Relaxed surfaces of Be5TeO4 (P-421m)

Miller indices refer to the conventional cell with roughly a = 3.8 Å, c = 14.4 Å. A slab's termination, or an adsorbate's site, needn't be the most stable one. Unless it was free, the lattice is the bulk crystal's, which may come from another functional.

A (001) slab (10 Be, 8 O and 2 Te atoms), relaxed in r2SCAN:
20
Lattice="3.7957 0 0 0 3.7957 0 0 0 25.3123" pbc="T T F"
Te 1.898 0 7.13
Be 0 0 8.8
Be 1.898 1.898 8.8
O 0.912 0.986 9.806
O 2.883 2.81 9.806
Be 1.898 0 10.741
Be 0 1.898 10.778
O 2.839 0.941 11.707
O 0.957 2.854 11.707
Be 0 0 12.656
Be 1.898 1.898 12.656
O 0.941 0.957 13.605
O 2.854 2.839 13.605
Be 1.898 0 14.534
Be 0 1.898 14.572
O 2.81 0.912 15.506
O 0.986 2.883 15.506
Be 0 0 16.512
Be 1.898 1.898 16.512
Te 0 1.898 18.182
